Relaxed crystal structures

MgGa2SiN4 (I-42m), relaxed in r2SCAN+rVV10:
{"group": "I-42m", "cell": {"a": 4.531, "c": 8.487}, "sites": [["Mg", "2a", 0, 0, 0], ["Ga", "4d", 0, 0.5, 0.25], ["Si", "2b", 0, 0, 0.5], ["N", "8i", 0.2214, 0.2214, 0.3793]]}

MgGa2SiN4 (Pmn21), relaxed in r2SCAN+rVV10:
{"group": "Pmn2_1", "cell": {"a": 6.393, "b": 5.377, "c": 5.082}, "sites": [["Ga", "4b", 0.2484, 0.3301, 0], ["Mg", "2a", 0.5, 0.8397, -0.0077], ["Si", "2a", 0, 0.8216, 0.0013], ["N", "4b", 0.2227, 0.672, 0.8819], ["N", "2a", 0, 0.1355, 0.9047], ["N", "2a", 0.5, 0.1967, 0.8444]]}
